Relaxed surfaces of N4TaTi3 (R-3m)

Miller indices refer to the conventional cell with roughly a = 3.0 Å, c = 59.1 Å. A slab's termination, or an adsorbate's site, needn't be the most stable one. Unless it was free, the lattice is the bulk crystal's, which may come from another functional.

A (1 0 -1 16) slab (40 N, 10 Ta and 30 Ti atoms), relaxed in r2SCAN with the first 16 atoms held:
80
Lattice="3.0138 0 0 0 24.275 0 0 0 23.6458" pbc="T T F"
N 0 21.46 11.727
Ti 1.507 22.947 11.748
N 0 0.168 11.763
Ti 1.507 1.67 11.773
N 0 3.161 11.792
Ti 1.507 4.654 11.808
N 0 6.151 11.823
Ti 1.507 7.647 11.837
N 0 18.288 11.823
Ta 1.507 19.893 11.762
N 0 9.14 11.854
Ti 1.507 10.631 11.873
N 0 12.134 11.883
Ti 1.507 13.63 11.898
N 0 15.116 11.919
Ta 1.507 16.684 11.884
N 0 15.245 7.213
N 0 18.321 7.359
N 0 0.166 7.485
N 0 3.169 7.514
N 0 6.17 7.545
N 0 12.173 7.533
N 0 21.408 7.475
N 0 9.16 7.561
Ti 1.507 19.89 7.645
Ti 1.507 22.951 7.645
Ti 1.507 1.671 7.665
Ti 1.507 4.671 7.695
Ti 1.507 7.666 7.723
Ti 1.507 10.632 7.742
Ta 1.507 13.73 7.698
Ta 1.507 16.76 7.655
Ta 0 15.158 9.627
Ta 0 18.398 9.625
N 1.507 19.973 9.627
Ti 0 21.461 9.61
N 1.507 22.943 9.639
Ti 0 0.164 9.655
N 1.507 1.668 9.657
Ti 0 3.177 9.673
N 1.507 4.662 9.696
Ti 0 6.145 9.707
N 1.507 7.652 9.718
Ti 0 9.16 9.731
N 1.507 16.783 9.719
N 1.507 10.637 9.755
Ti 0 12.102 9.756
N 1.507 13.597 9.772
Ti 0 0.2 13.89
N 1.507 1.665 13.891
Ti 0 3.141 13.914
N 1.507 4.649 13.928
Ti 0 6.156 13.938
N 1.507 7.64 13.949
N 1.507 19.793 13.927
N 1.507 22.979 13.874
Ti 0 9.125 13.973
N 1.507 10.634 13.989
Ti 0 12.137 13.99
N 1.507 13.634 14.006
Ti 0 15.116 14.035
N 1.507 16.604 14.019
Ta 0 18.179 14.02
Ta 0 21.418 14.019
Ti 1.507 1.669 15.903
Ti 1.507 4.635 15.923
Ta 1.507 22.846 15.948
Ti 1.507 7.631 15.951
Ti 1.507 10.631 15.981
Ti 1.507 13.626 16.001
Ti 1.507 16.687 16.001
Ta 1.507 19.816 15.991
N 0 0.129 16.112
N 0 3.142 16.085
N 0 6.132 16.101
N 0 9.133 16.132
N 0 12.136 16.161
N 0 15.169 16.17
N 0 18.255 16.287
N 0 21.331 16.433

A (1 0 -1 10) slab (40 N, 10 Ta and 30 Ti atoms), relaxed in r2SCAN with the first 36 atoms held:
80
Lattice="3.0138 0 0 0 21.707 0 0 0 28.735" pbc="T T F"
Ta 0 14.891 11.72
N 0 5.623 11.976
N 1.507 16.477 11.976
Ta 0 18.062 12.232
Ti 1.507 7.087 12.285
N 1.507 19.605 12.507
N 0 8.548 12.596
Ti 0 21.059 12.821
Ti 1.507 10.006 12.908
N 1.507 0.815 13.13
N 0 11.477 13.214
Ti 0 2.287 13.436
Ti 1.507 12.941 13.523
N 1.507 3.744 13.748
N 0 14.394 13.837
Ti 0 5.205 14.059
Ta 1.507 15.938 14.111
N 1.507 6.669 14.368
N 0 17.523 14.368
Ta 1.507 19.108 14.624
Ti 0 8.134 14.676
N 0 20.652 14.898
N 1.507 9.594 14.987
Ti 1.507 0.398 15.212
Ti 0 11.052 15.299
N 0 1.861 15.521
N 1.507 12.523 15.605
Ti 1.507 3.333 15.827
Ti 0 13.987 15.914
N 0 4.79 16.139
N 1.507 15.44 16.228
Ti 1.507 6.251 16.45
Ta 0 16.984 16.503
N 0 7.715 16.759
N 1.507 18.569 16.759
Ta 0 20.154 17.015
N 1.507 17.62 7.614
Ta 0 16.135 7.785
Ti 0 18.992 8.211
N 1.507 20.488 8.363
Ti 0 0.235 8.802
N 1.507 1.71 8.936
Ti 0 3.133 9.412
N 1.507 4.623 9.558
N 0 15.476 9.665
Ta 1.507 17.012 9.839
Ti 0 6.046 10.023
N 1.507 7.541 10.172
N 0 18.613 10.165
Ti 1.507 20.1 10.481
Ti 0 8.965 10.641
N 1.507 10.456 10.797
N 0 21.523 10.755
Ti 1.507 1.253 11.061
Ti 0 11.884 11.257
N 0 2.723 11.365
N 1.507 13.381 11.418
Ti 1.507 4.18 11.68
Ti 1.507 9.158 17.055
N 1.507 21.665 17.317
N 0 10.615 17.37
Ti 0 1.454 17.478
Ti 1.507 12.085 17.674
N 1.507 2.882 17.938
N 0 13.522 17.98
Ti 0 4.373 18.094
Ti 1.507 14.945 18.254
N 1.507 5.798 18.563
N 0 16.433 18.57
Ti 0 7.292 18.712
Ta 1.507 18.034 18.896
N 0 19.569 19.07
N 1.507 8.715 19.177
Ti 0 10.206 19.323
N 1.507 11.629 19.799
Ti 0 13.103 19.933
N 1.507 14.557 20.373
Ti 0 16.053 20.524
Ta 0 18.91 20.95
N 1.507 17.426 21.121
